Relaxed structures: Hf4RhIn

In Hf4RhIn, every Hf atom was replaced by Sc, Ti or Zr. Each began in the structure of Hf4RhIn, and the atoms and the lattice relaxed within its symmetry.

Hf4RhIn (P4/mmm), relaxed in vdW-DF3-opt2 (Quantum ESPRESSO):
{"group": "P4/mmm", "cell": {"a": 3.237, "c": 11.494}, "sites": [["Hf", "2g", 0, 0, 0.3177], ["Hf", "2h", 0.5, 0.5, 0.142], ["In", "1d", 0.5, 0.5, 0.5], ["Rh", "1a", 0, 0, 0]]}

Hf4RhIn (P4/mmm), relaxed in r2SCAN+D3(BJ) (our DFT code):
{"group": "P4/mmm", "cell": {"a": 3.24, "c": 11.482}, "sites": [["Hf", "2g", 0, 0, 0.319], ["Hf", "2h", 0.5, 0.5, 0.1426], ["In", "1d", 0.5, 0.5, 0.5], ["Rh", "1a", 0, 0, 0]]}

Hf4RhIn (P4/mmm), relaxed in vdW-DF2 (SIESTA):
{"group": "P4/mmm", "cell": {"a": 3.317, "c": 11.917}, "sites": [["Hf", "2g", 0, 0, 0.3139], ["Hf", "2h", 0.5, 0.5, 0.142], ["In", "1d", 0.5, 0.5, 0.5], ["Rh", "1a", 0, 0, 0]]}

Sc4RhIn (P4/mmm), spin-polarized, relaxed in PBEsol (our DFT code):
{"group": "P4/mmm", "cell": {"a": 3.231, "c": 11.902}, "sites": [["In", "1d", 0.5, 0.5, 0.5], ["Rh", "1a", 0, 0, 0], ["Sc", "2g", 0, 0, 0.3268], ["Sc", "2h", 0.5, 0.5, 0.1301]]}

Sc4RhIn (P4/mmm), spin-polarized, relaxed in r2SCAN+D3(BJ) (our DFT code):
{"group": "P4/mmm", "cell": {"a": 3.295, "c": 11.509}, "sites": [["In", "1d", 0.5, 0.5, 0.5], ["Rh", "1a", 0, 0, 0], ["Sc", "2g", 0, 0, 0.3266], ["Sc", "2h", 0.5, 0.5, 0.1328]]}

Sc4RhIn (P4/mmm), spin-polarized, relaxed in HSE06 (our DFT code):
{"group": "P4/mmm", "cell": {"a": 3.281, "c": 11.902}, "sites": [["In", "1d", 0.5, 0.5, 0.5], ["Rh", "1a", 0, 0, 0], ["Sc", "2g", 0, 0, 0.3247], ["Sc", "2h", 0.5, 0.5, 0.1309]]}

Ti4RhIn (P4/mmm), relaxed in PBEsol (our DFT code):
{"group": "P4/mmm", "cell": {"a": 3.046, "c": 10.652}, "sites": [["In", "1d", 0.5, 0.5, 0.5], ["Rh", "1a", 0, 0, 0], ["Ti", "2g", 0, 0, 0.3115], ["Ti", "2h", 0.5, 0.5, 0.1472]]}

Ti4RhIn (P4/mmm), relaxed in r2SCAN+D3(BJ) (our DFT code):
{"group": "P4/mmm", "cell": {"a": 3.051, "c": 10.668}, "sites": [["In", "1d", 0.5, 0.5, 0.5], ["Rh", "1a", 0, 0, 0], ["Ti", "2g", 0, 0, 0.3123], ["Ti", "2h", 0.5, 0.5, 0.1479]]}

Ti4RhIn (P4/mmm), relaxed in HSE06 (our DFT code) (doubtful: it relaxed to a cell whose proportions differ from the given one's by over 8%):
{"group": "P4/mmm", "cell": {"a": 2.99, "c": 11.367}, "sites": [["In", "1d", 0.5, 0.5, 0.5], ["Rh", "1a", 0, 0, 0], ["Ti", "2g", 0, 0, 0.3033], ["Ti", "2h", 0.5, 0.5, 0.1429]]}

Zr4RhIn (P4/mmm), relaxed in PBEsol (our DFT code):
{"group": "P4/mmm", "cell": {"a": 3.292, "c": 11.328}, "sites": [["In", "1d", 0.5, 0.5, 0.5], ["Rh", "1a", 0, 0, 0], ["Zr", "2g", 0, 0, 0.3218], ["Zr", "2h", 0.5, 0.5, 0.1414]]}

Zr4RhIn (P4/mmm), relaxed in vdW-DF3-opt2 (Quantum ESPRESSO):
{"group": "P4/mmm", "cell": {"a": 3.31, "c": 11.374}, "sites": [["In", "1d", 0.5, 0.5, 0.5], ["Rh", "1a", 0, 0, 0], ["Zr", "2g", 0, 0, 0.3216], ["Zr", "2h", 0.5, 0.5, 0.1417]]}

Zr4RhIn (P4/mmm), relaxed in LDA (GPAW):
{"group": "P4/mmm", "cell": {"a": 3.266, "c": 11.185}, "sites": [["In", "1d", 0.5, 0.5, 0.5], ["Rh", "1a", 0, 0, 0], ["Zr", "2g", 0, 0, 0.3227], ["Zr", "2h", 0.5, 0.5, 0.1417]]}

Zr4RhIn (P4/mmm), relaxed in r2SCAN+D3(BJ) (our DFT code):
{"group": "P4/mmm", "cell": {"a": 3.313, "c": 11.359}, "sites": [["In", "1d", 0.5, 0.5, 0.5], ["Rh", "1a", 0, 0, 0], ["Zr", "2g", 0, 0, 0.3225], ["Zr", "2h", 0.5, 0.5, 0.1421]]}

Zr4RhIn (P4/mmm), relaxed in HSE06 (our DFT code):
{"group": "P4/mmm", "cell": {"a": 3.316, "c": 11.454}, "sites": [["In", "1d", 0.5, 0.5, 0.5], ["Rh", "1a", 0, 0, 0], ["Zr", "2g", 0, 0, 0.3219], ["Zr", "2h", 0.5, 0.5, 0.1417]]}

Zr4RhIn (P4/mmm), relaxed in vdW-DF2 (SIESTA):
{"group": "P4/mmm", "cell": {"a": 3.397, "c": 11.813}, "sites": [["In", "1d", 0.5, 0.5, 0.5], ["Rh", "1a", 0, 0, 0], ["Zr", "2g", 0, 0, 0.3185], ["Zr", "2h", 0.5, 0.5, 0.1415]]}

Sc4RhIn (P4/mmm), held on the lattice of Hf4RhIn, spin-polarized, relaxed in r2SCAN (our DFT code):
{"group": "P4/mmm", "cell": {"a": 3.25, "c": 11.573}, "sites": [["In", "1d", 0.5, 0.5, 0.5], ["Rh", "1a", 0, 0, 0], ["Sc", "2g", 0, 0, 0.3265], ["Sc", "2h", 0.5, 0.5, 0.1332]]}

Sc4RhIn (P4/mmm), held on the lattice of Hf4RhIn, spin-polarized, relaxed in PBEsol (our DFT code):
{"group": "P4/mmm", "cell": {"a": 3.227, "c": 11.467}, "sites": [["In", "1d", 0.5, 0.5, 0.5], ["Rh", "1a", 0, 0, 0], ["Sc", "2g", 0, 0, 0.326], ["Sc", "2h", 0.5, 0.5, 0.1329]]}

Sc4RhIn (P4/mmm), held on the lattice of Hf4RhIn, spin-polarized, relaxed in r2SCAN+D3(BJ) (our DFT code):
{"group": "P4/mmm", "cell": {"a": 3.241, "c": 11.477}, "sites": [["In", "1d", 0.5, 0.5, 0.5], ["Rh", "1a", 0, 0, 0], ["Sc", "2g", 0, 0, 0.3264], ["Sc", "2h", 0.5, 0.5, 0.1338]]}

Sc4RhIn (P4/mmm), held on the lattice of Hf4RhIn, spin-polarized, relaxed in HSE06 (our DFT code):
{"group": "P4/mmm", "cell": {"a": 3.26, "c": 11.572}, "sites": [["In", "1d", 0.5, 0.5, 0.5], ["Rh", "1a", 0, 0, 0], ["Sc", "2g", 0, 0, 0.325], ["Sc", "2h", 0.5, 0.5, 0.133]]}
